Relaxed structures from a DFT study of C2H2 adsorbed on Hf/N-terminated HfN(100)

They can include metastable forms and reference structures, such as a clean host or a free molecule. Learned potentials proposed many of the starting structures, and made any amorphous part.

A slab (C2H2Hf40N40), relaxed in rev-vdW-DF2 with the first 40 atoms held:
84
Lattice="10.1277 0 0 0 10.1277 0 0 0 22.5" pbc="T T F"
N 0.01 0 6
Hf 5.074 0 6
N 3.048 1.013 6
Hf 8.112 1.013 6
Hf 1.023 2.026 6
N 6.087 2.026 6
Hf 4.061 3.038 6
N 9.125 3.038 6
N 2.035 4.051 6
Hf 7.099 4.051 6
Hf 0.01 5.064 6
N 5.074 5.064 6
Hf 3.048 6.077 6
N 8.112 6.077 6
N 1.023 7.089 6
Hf 6.087 7.089 6
N 4.061 8.102 6
Hf 9.125 8.102 6
Hf 2.035 9.115 6
N 7.099 9.115 6
Hf 0.01 0 8.265
N 5.074 0 8.265
Hf 3.048 1.013 8.265
N 8.112 1.013 8.265
N 1.023 2.026 8.265
Hf 6.087 2.026 8.265
N 4.061 3.038 8.265
Hf 9.125 3.038 8.265
Hf 2.035 4.051 8.265
N 7.099 4.051 8.265
N 0.01 5.064 8.265
Hf 5.074 5.064 8.265
N 3.048 6.077 8.265
Hf 8.112 6.077 8.265
Hf 1.023 7.089 8.265
N 6.087 7.089 8.265
Hf 4.061 8.102 8.265
N 9.125 8.102 8.265
N 2.035 9.115 8.265
Hf 7.099 9.115 8.265
Hf 8.112 1.017 10.522
Hf 1.047 2.013 10.533
Hf 4.046 3.016 10.532
Hf 7.098 4.059 10.527
Hf 0.012 5.056 10.527
Hf 3.063 6.099 10.531
Hf 6.062 7.102 10.533
Hf 9.125 8.098 10.522
Hf 2.072 9.127 10.52
Hf 5.037 10.116 10.52
N 3.051 1.007 10.582
N 6.081 2.02 10.565
N 9.13 3.034 10.554
N 2.039 4.056 10.568
N 5.071 5.059 10.568
N 8.107 6.081 10.554
N 1.028 7.095 10.565
N 4.059 8.108 10.582
N 7.091 9.12 10.564
N 0.018 10.123 10.564
N 5.122 0.015 12.711
Hf 6.095 2.027 12.709
Hf 9.123 3.04 12.707
Hf 2.031 4.054 12.718
Hf 5.079 5.061 12.718
Hf 8.115 6.074 12.707
Hf 1.014 7.088 12.709
N 1.988 9.101 12.711
Hf 7.105 9.116 12.708
Hf 0.004 10.126 12.708
N 8.108 1.013 12.85
N 9.129 8.101 12.849
N 1.026 2.02 12.854
N 4.062 3.035 12.853
N 7.097 4.055 12.854
N 0.013 5.06 12.854
N 3.047 6.08 12.853
N 6.083 7.094 12.854
Hf 3.05 1.007 12.983
Hf 4.059 8.108 12.983
C 3.339 0.146 15.078
C 3.774 8.972 15.077
H 3.178 0.639 16.059
H 3.943 8.481 16.058

A slab (C2H2Hf40N40), relaxed in rev-vdW-DF2 with the first 40 atoms held:
84
Lattice="10.1277 0 0 0 10.1277 0 0 0 22.5" pbc="T T F"
N 0.01 0 6
Hf 5.074 0 6
N 3.048 1.013 6
Hf 8.112 1.013 6
Hf 1.023 2.026 6
N 6.087 2.026 6
Hf 4.061 3.038 6
N 9.125 3.038 6
N 2.035 4.051 6
Hf 7.099 4.051 6
Hf 0.01 5.064 6
N 5.074 5.064 6
Hf 3.048 6.077 6
N 8.112 6.077 6
N 1.023 7.089 6
Hf 6.087 7.089 6
N 4.061 8.102 6
Hf 9.125 8.102 6
Hf 2.035 9.115 6
N 7.099 9.115 6
Hf 0.01 0 8.265
N 5.074 0 8.265
Hf 3.048 1.013 8.265
N 8.112 1.013 8.265
N 1.023 2.026 8.265
Hf 6.087 2.026 8.265
N 4.061 3.038 8.265
Hf 9.125 3.038 8.265
Hf 2.035 4.051 8.265
N 7.099 4.051 8.265
N 0.01 5.064 8.265
Hf 5.074 5.064 8.265
N 3.048 6.077 8.265
Hf 8.112 6.077 8.265
Hf 1.023 7.089 8.265
N 6.087 7.089 8.265
Hf 4.061 8.102 8.265
N 9.125 8.102 8.265
N 2.035 9.115 8.265
Hf 7.099 9.115 8.265
Hf 5.104 0.018 10.512
Hf 8.076 1.014 10.511
Hf 1.024 2.033 10.516
Hf 4.099 3.017 10.536
Hf 7.08 4.016 10.535
Hf 0.012 5.074 10.526
Hf 3.051 6.059 10.532
N 1.018 7.098 10.545
Hf 6.097 7.1 10.537
Hf 9.106 8.114 10.534
Hf 2.036 9.107 10.518
N 0.003 0.004 10.563
N 3.052 1.007 10.56
N 6.088 2.021 10.574
N 9.124 3.039 10.56
N 2.047 4.039 10.555
N 5.077 5.063 10.57
N 8.11 6.066 10.575
N 4.065 8.102 10.566
N 7.095 9.122 10.61
Hf 3.037 1.01 12.7
N 8.196 1.059 12.701
Hf 9.142 3.049 12.701
Hf 2.029 4.061 12.705
Hf 5.078 5.038 12.721
Hf 8.121 6.093 12.722
Hf 1.025 7.082 12.704
Hf 4.043 8.083 12.706
Hf 0.024 10.124 12.701
N 4.979 10.112 12.703
N 1.026 2.027 12.844
N 4.087 3.016 12.826
N 7.096 4.025 12.826
N 2.038 9.111 12.847
N 0.005 5.067 12.861
N 3.056 6.062 12.863
N 6.088 7.088 12.859
N 9.116 8.111 12.86
Hf 7.083 9.158 12.882
Hf 6.131 1.902 13.158
C 6.673 0.27 14.896
C 6.265 1.505 15.284
H 6.919 9.637 15.675
H 6.162 1.808 16.333

A slab (C2H2Hf40N40), relaxed in rev-vdW-DF2 with the first 40 atoms held:
84
Lattice="10.1277 0 0 0 10.1277 0 0 0 22.5" pbc="T T F"
N 0.01 0 6
Hf 5.074 0 6
N 3.048 1.013 6
Hf 8.112 1.013 6
Hf 1.023 2.026 6
N 6.087 2.026 6
Hf 4.061 3.038 6
N 9.125 3.038 6
N 2.035 4.051 6
Hf 7.099 4.051 6
Hf 0.01 5.064 6
N 5.074 5.064 6
Hf 3.048 6.077 6
N 8.112 6.077 6
N 1.023 7.089 6
Hf 6.087 7.089 6
N 4.061 8.102 6
Hf 9.125 8.102 6
Hf 2.035 9.115 6
N 7.099 9.115 6
Hf 0.01 0 8.265
N 5.074 0 8.265
Hf 3.048 1.013 8.265
N 8.112 1.013 8.265
N 1.023 2.026 8.265
Hf 6.087 2.026 8.265
N 4.061 3.038 8.265
Hf 9.125 3.038 8.265
Hf 2.035 4.051 8.265
N 7.099 4.051 8.265
N 0.01 5.064 8.265
Hf 5.074 5.064 8.265
N 3.048 6.077 8.265
Hf 8.112 6.077 8.265
Hf 1.023 7.089 8.265
N 6.087 7.089 8.265
Hf 4.061 8.102 8.265
N 9.125 8.102 8.265
N 2.035 9.115 8.265
Hf 7.099 9.115 8.265
Hf 5.063 0.01 10.542
Hf 8.114 1.031 10.53
Hf 1.027 2.031 10.458
Hf 4.041 3.03 10.533
Hf 7.12 4.044 10.531
Hf 0.015 5.03 10.528
Hf 3.045 6.069 10.526
Hf 6.081 7.098 10.546
Hf 9.11 8.091 10.518
Hf 2.056 9.136 10.525
N 3.049 1.017 10.612
N 6.084 2.033 10.581
N 9.128 3.033 10.61
N 2.037 4.049 10.603
N 5.076 5.056 10.575
N 8.117 6.064 10.557
N 1.018 7.089 10.572
N 4.054 8.106 10.565
N 7.099 9.129 10.554
N 0.008 10.116 10.554
N 0.972 1.921 12.527
Hf 6.11 2.027 12.73
Hf 5.058 5.081 12.717
Hf 8.098 6.079 12.709
Hf 1.025 7.082 12.71
Hf 4.068 8.13 12.723
Hf 7.102 9.104 12.704
Hf 10.124 10.105 12.695
N 4.126 3.056 12.794
N 7.12 4.047 12.845
N 10.118 5.112 12.788
N 9.125 8.095 12.847
N 2.029 9.127 12.847
N 5.06 0.02 12.86
N 8.123 1.016 12.856
Hf 2.962 1.117 12.947
Hf 9.267 3.027 12.947
Hf 2.017 4.01 12.86
N 3.038 6.069 12.857
N 6.079 7.093 12.872
C 1.987 2.378 14.78
C 0.732 3.005 14.781
H 2.6 2.563 15.689
H 0.511 3.604 15.691

A slab (C2H2Hf40N40), relaxed in rev-vdW-DF2 with the first 40 atoms held:
84
Lattice="10.1277 0 0 0 10.1277 0 0 0 22.5" pbc="T T F"
N 0.01 0 6
Hf 5.074 0 6
N 3.048 1.013 6
Hf 8.112 1.013 6
Hf 1.023 2.026 6
N 6.087 2.026 6
Hf 4.061 3.038 6
N 9.125 3.038 6
N 2.035 4.051 6
Hf 7.099 4.051 6
Hf 0.01 5.064 6
N 5.074 5.064 6
Hf 3.048 6.077 6
N 8.112 6.077 6
N 1.023 7.089 6
Hf 6.087 7.089 6
N 4.061 8.102 6
Hf 9.125 8.102 6
Hf 2.035 9.115 6
N 7.099 9.115 6
Hf 0.01 0 8.265
N 5.074 0 8.265
Hf 3.048 1.013 8.265
N 8.112 1.013 8.265
N 1.023 2.026 8.265
Hf 6.087 2.026 8.265
N 4.061 3.038 8.265
Hf 9.125 3.038 8.265
Hf 2.035 4.051 8.265
N 7.099 4.051 8.265
N 0.01 5.064 8.265
Hf 5.074 5.064 8.265
N 3.048 6.077 8.265
Hf 8.112 6.077 8.265
Hf 1.023 7.089 8.265
N 6.087 7.089 8.265
Hf 4.061 8.102 8.265
N 9.125 8.102 8.265
N 2.035 9.115 8.265
Hf 7.099 9.115 8.265
Hf 5.092 0.002 10.533
Hf 8.134 1.05 10.536
Hf 1.005 2.056 10.512
Hf 4.05 3.048 10.537
Hf 7.135 4.031 10.535
Hf 0.009 5.028 10.511
Hf 3.037 6.058 10.534
Hf 6.076 7.091 10.526
N 4.053 8.098 10.545
Hf 9.117 8.104 10.515
Hf 2.044 9.115 10.518
N 0.016 0.004 10.56
N 3.048 1.017 10.566
N 6.087 2.029 10.57
N 9.129 3.04 10.575
N 2.029 4.047 10.61
N 5.085 5.062 10.575
N 8.111 6.075 10.56
N 1.019 7.083 10.563
N 7.112 9.127 10.555
Hf 3.068 0.994 12.706
N 1.039 1.93 12.702
Hf 6.113 2.029 12.721
Hf 5.058 5.073 12.722
N 10.092 5.149 12.701
Hf 8.102 6.094 12.701
Hf 1.027 7.104 12.701
Hf 4.069 8.105 12.704
Hf 7.089 9.109 12.705
Hf 0.012 10.117 12.7
N 8.134 1.038 12.825
N 7.126 4.048 12.826
N 9.124 8.105 12.844
N 2.04 9.118 12.847
N 5.089 0.008 12.864
N 4.063 3.04 12.858
Hf 1.992 4.034 12.881
N 3.039 6.067 12.86
N 6.084 7.084 12.861
Hf 9.249 3.082 13.157
C 0.75 3.624 14.894
C 9.646 3.208 15.282
H 1.506 3.885 15.671
H 9.343 3.108 16.332
